Relaxed point defects in Cd3TeSe2 (P3m1)

Each is one defect in a periodic cell, named by the atoms that it adds and removes. Nearby atoms may have rearranged, and its site needn't be the most stable one. Unless it was free, the lattice is the bulk crystal's, which may come from another functional.

One interstitial Cd atom (Cd97Se64Te32, charge +2), relaxed in r2SCAN+rVV10:
193
Lattice="17.6493 0 0 8.8247 15.2848 0 0 0 21.6051" pbc="T T T"
Cd 19.854 11.464 0.026
Cd 2.209 1.279 1.884
Te 8.835 0.028 2.813
Te 13.229 0.025 2.811
Te 6.642 3.833 2.799
Te 11.033 3.831 2.81
Te 15.419 3.836 2.8
Te 19.853 3.944 2.83
Te 4.428 7.636 2.817
Te 8.821 7.63 2.81
Te 13.231 7.639 2.811
Te 17.621 7.643 2.814
Te 6.635 11.441 2.812
Te 11.03 11.423 2.801
Te 15.428 11.453 2.817
Te 19.856 11.465 2.837
Te 13.335 15.216 2.83
Te 26.377 15.225 2.83
Cd 8.841 2.569 3.941
Cd 13.22 2.564 3.942
Cd 6.63 6.369 3.943
Cd 11.026 6.37 3.918
Cd 15.417 6.372 3.942
Cd 8.828 10.157 3.942
Cd 13.234 10.166 3.943
Cd 17.645 10.192 3.931
Cd 22.063 10.186 3.928
Cd 19.854 14.016 3.927
Cd 4.487 2.585 3.967
Cd 17.57 2.588 3.972
Cd 11.026 13.909 3.972
Cd 19.845 6.625 4.065
Cd 15.668 13.891 4.063
Cd 24.04 13.878 4.056
Te 4.41 2.546 6.74
Te 17.653 2.546 6.744
Te 8.834 2.551 6.726
Te 13.227 2.551 6.727
Te 6.626 6.375 6.727
Te 11.031 6.368 6.709
Te 15.435 6.375 6.727
Te 8.822 10.178 6.727
Te 13.24 10.179 6.728
Te 17.653 10.192 6.724
Te 22.058 10.192 6.721
Te 11.031 14.013 6.744
Te 19.856 14.007 6.721
Te 19.854 6.367 6.805
Te 15.442 14.014 6.803
Te 24.271 14.011 6.796
Cd 6.638 1.303 7.848
Cd 11.029 1.259 7.832
Cd 15.422 1.298 7.845
Cd 4.445 5.096 7.847
Cd 8.833 5.099 7.822
Cd 13.226 5.1 7.823
Cd 6.605 8.921 7.833
Cd 11.03 8.903 7.823
Cd 15.455 8.921 7.834
Cd 8.838 12.704 7.848
Cd 13.222 12.704 7.849
Cd 2.207 1.272 7.855
Cd 17.612 5.096 7.851
Cd 19.855 8.944 7.855
Cd 17.673 12.724 7.855
Cd 22.038 12.723 7.852
Se 2.207 1.273 10.475
Se 6.619 1.278 10.473
Se 11.031 1.273 10.458
Se 15.443 1.276 10.471
Se 4.415 5.093 10.472
Se 8.824 5.095 10.452
Se 13.237 5.094 10.453
Se 17.646 5.093 10.475
Se 6.617 8.916 10.459
Se 11.031 8.917 10.453
Se 15.444 8.916 10.46
Se 19.855 8.921 10.479
Se 8.827 12.735 10.472
Se 13.235 12.735 10.474
Se 17.653 12.736 10.478
Se 22.058 12.736 10.476
Cd 8.828 0.001 11.267
Cd 13.232 0 11.267
Cd 2.206 3.823 11.269
Cd 6.624 3.825 11.272
Cd 11.029 3.822 11.253
Cd 15.434 3.823 11.272
Cd 4.414 7.644 11.267
Cd 8.825 7.641 11.253
Cd 13.234 7.64 11.254
Cd 17.646 7.645 11.268
Cd 6.616 11.458 11.267
Cd 11.03 11.455 11.271
Cd 15.444 11.459 11.268
Cd 19.856 11.464 11.287
Cd 13.24 15.282 11.268
Cd 26.47 15.282 11.267
Se 0.002 0.001 13.914
Se 4.41 0.001 13.915
Se 8.825 0.002 13.91
Se 13.236 0.002 13.91
Se 2.206 3.819 13.915
Se 6.62 3.822 13.916
Se 11.031 3.823 13.897
Se 15.441 3.822 13.916
Se 4.414 7.642 13.91
Se 8.827 7.641 13.898
Se 13.234 7.641 13.898
Se 17.647 7.642 13.911
Se 6.62 11.462 13.91
Se 11.031 11.461 13.916
Se 15.442 11.462 13.911
Se 19.856 11.464 13.928
Cd 4.416 2.549 14.691
Cd 8.83 2.549 14.694
Cd 13.229 2.549 14.694
Cd 17.644 2.549 14.691
Cd 6.623 6.373 14.694
Cd 11.03 6.367 14.692
Cd 15.437 6.373 14.694
Cd 19.855 6.371 14.689
Cd 8.822 10.182 14.695
Cd 13.237 10.182 14.694
Cd 17.646 10.188 14.705
Cd 22.064 10.187 14.705
Cd 11.03 14.005 14.691
Cd 15.445 14.009 14.689
Cd 19.855 14.014 14.705
Cd 24.265 14.009 14.689
Se 8.834 2.553 17.343
Se 13.227 2.554 17.343
Se 6.628 6.373 17.344
Se 11.03 6.368 17.339
Se 15.432 6.375 17.344
Se 19.855 6.378 17.343
Se 8.824 10.176 17.344
Se 13.235 10.177 17.343
Se 15.45 14.006 17.343
Se 24.261 14.007 17.343
Se 4.425 2.555 17.358
Se 17.635 2.556 17.358
Se 17.646 10.189 17.355
Se 22.064 10.188 17.355
Se 11.03 13.994 17.358
Se 19.856 14.014 17.355
Cd 2.205 1.272 17.969
Cd 6.643 1.265 18.106
Cd 11.03 1.272 18.138
Cd 15.417 1.265 18.106
Cd 4.417 5.12 18.107
Cd 8.83 5.097 18.129
Cd 13.23 5.097 18.129
Cd 17.641 5.121 18.105
Cd 6.615 8.915 18.14
Cd 11.029 8.907 18.129
Cd 15.443 8.917 18.14
Cd 19.854 8.925 18.135
Cd 8.804 12.717 18.106
Cd 13.255 12.717 18.106
Cd 17.656 12.732 18.135
Cd 22.053 12.732 18.134
Se 2.204 1.275 20.793
Se 6.663 1.293 20.77
Se 11.03 1.278 20.793
Se 15.396 1.293 20.769
Se 4.451 5.126 20.77
Se 8.837 5.101 20.782
Se 13.223 5.103 20.782
Se 17.606 5.129 20.769
Se 6.619 8.911 20.795
Se 11.03 8.899 20.782
Se 15.439 8.917 20.796
Se 19.855 8.93 20.793
Se 8.818 12.684 20.769
Se 13.242 12.686 20.769
Se 17.66 12.733 20.792
Se 22.051 12.731 20.792
Cd 19.852 3.978 21.488
Cd 13.369 15.206 21.488
Cd 26.337 15.204 21.489
Cd 6.646 3.838 21.588
Cd 11.029 3.821 21.602
Cd 15.411 3.838 21.588
Cd 8.823 7.64 21.603
Cd 13.235 7.641 21.603
Cd 17.653 7.678 21.596
Cd 22.053 7.674 21.599
Cd 11.029 11.426 21.589
Cd 24.234 11.448 21.594
Cd 15.474 11.454 21.597
Cd 17.674 15.264 21.596
Cd 22.033 15.263 21.593
